Relaxed point defects in YFeGe2O7 (C2/m)

Each is one defect in a periodic cell, named by the atoms that it adds and removes. Nearby atoms may have rearranged, and its site needn't be the most stable one. Unless it was free, the lattice is the bulk crystal's, which may come from another functional.

One O vacancy (Fe12Ge24O83Y12), relaxed in r2SCAN+U:
131
Lattice="10.7708 0 -0.07 15.3953 0 11.7948 19.2293 -12.7651 -6.0724" pbc="T T T"
O 20.469 -12.645 -5.986
Ge 22.171 -12.687 -5.654
O 25.986 -12.429 -4.988
O 22.852 -11.214 -4.992
O 24.517 -9.862 -3.62
O 16.309 -8.448 -3.51
Ge 20.718 -8.557 -3.267
Ge 26.12 -12.679 -3.231
Fe 17.669 -6.826 -3.244
Fe 23.057 -11.073 -3.075
Fe 17.591 -10.082 -2.956
Ge 14.604 -8.43 -3.045
O 19.002 -8.536 -2.895
O 24.407 -12.684 -2.828
O 21.572 -7.144 -2.691
O 16.184 -5.628 -2.722
O 26.922 -11.343 -2.47
O 21.478 -9.969 -2.543
O 25.552 -8.187 -1.363
O 17.844 -6.967 -1.311
O 12.52 -5.859 -1.247
O 9.391 -4.64 -1.196
O 23.148 -11.35 -1.103
O 12.405 -2.82 -1.065
O 28.68 -9.992 -1.011
Ge 18.514 -8.407 -0.583
Ge 13.122 -4.348 -0.617
Y 32.258 -10.229 -0.272
O 20.22 -8.417 -0.33
O 14.816 -4.355 -0.318
Y 26.943 -11.089 -0.2
Y 21.556 -6.647 -0.185
Y 16.153 -6.147 -0.151
Y 16.128 -2.579 -0.151
O 22.862 -8.474 -0.069
Y 10.726 -1.693 -0.149
O 17.488 -4.372 -0.049
Ge 24.567 -8.428 0.135
Ge 19.182 -4.388 0.237
O 30.686 -11.477 0.651
O 25.252 -9.932 0.682
O 14.427 -1.474 0.684
O 9.05 -2.836 0.797
O 28.349 -8.067 0.868
O 25.143 -6.952 0.859
O 19.803 -5.863 0.931
O 12.148 -4.574 0.924
O 26.881 -11.338 2.109
O 32.235 -9.945 2.054
O 16.273 -2.873 2.066
O 10.565 -1.355 2.211
O 16.115 -5.663 2.332
O 21.531 -7.139 2.366
O 40.195 -12.741 2.496
O 13.231 -0.062 2.545
Fe 30.735 -11.129 2.645
O 24.046 -8.54 2.598
Ge 28.433 -8.421 2.605
O 18.693 -4.283 2.599
Ge 22.96 -4.342 2.601
Fe 25.394 -10.143 2.654
Fe 19.864 -2.62 2.716
Fe 14.791 -1.675 2.716
Ge 38.46 -12.68 2.844
Fe 25.386 -6.841 2.789
Ge 22.306 -8.613 2.914
O 26.69 -8.475 2.902
Fe 20.015 -5.961 2.874
Ge 16.954 -4.235 2.892
O 21.255 -4.306 2.952
O 34.617 -11.381 3.077
O 29.256 -9.879 3.13
O 12.804 -2.729 3.189
Ge 11.983 -1.089 3.154
O 29.259 -7.086 3.399
O 23.937 -5.548 3.387
O 7.679 -1.389 3.372
O 36.361 -10.05 4.536
O 38.52 -12.342 4.581
O 30.923 -11.226 4.602
O 33.144 -8.94 4.593
O 17.034 -3.95 4.647
O 20.201 -2.698 4.648
O 14.732 -1.625 4.709
O 25.514 -7.054 4.759
O 11.805 -0.647 4.842
O 20.179 -5.696 4.861
Ge 42.299 -12.672 5.286
Ge 26.179 -8.57 5.318
Ge 15.425 -0.132 5.29
O 44.013 -12.712 5.417
Y 34.498 -10.875 5.358
Ge 20.829 -4.156 5.374
O 27.89 -8.565 5.516
Y 39.92 -10.395 5.593
O 22.54 -4.157 5.592
Y 29.27 -6.822 5.709
Y 23.835 -5.965 5.721
O 17.118 -0.094 5.663
Y 18.45 -1.88 5.767
O 30.552 -8.641 5.852
O 25.181 -4.218 5.936
O 9.044 -0.121 5.983
Ge 26.894 -4.194 6.11
Y 13.166 -2.381 6.099
Ge 32.251 -8.686 6.223
Ge 10.732 -0.227 6.277
O 32.977 -7.119 6.572
O 27.557 -5.718 6.621
O 33.018 -10.154 6.819
O 36.012 -8.734 6.765
O 19.836 -3.93 6.871
O 16.734 -2.721 6.887
O 14.498 -0.394 6.883
O 22.02 -1.705 6.968
O 29.183 -7.066 8.021
O 23.825 -5.689 8.058
O 18.411 -1.355 8.336
O 23.844 -2.901 8.354
O 26.394 -4.303 8.506
Fe 27.657 -5.94 8.612
Ge 30.739 -4.186 8.558
Ge 14.569 -0.081 8.618
Fe 27.708 -2.564 8.757
Ge 24.669 -4.37 8.852
O 29.01 -4.218 8.929
Fe 22.305 -1.682 8.873
O 12.835 -0.048 8.952
O 20.791 -2.841 9.399
O 15.409 -1.41 9.408
O 22.429 -1.431 10.825
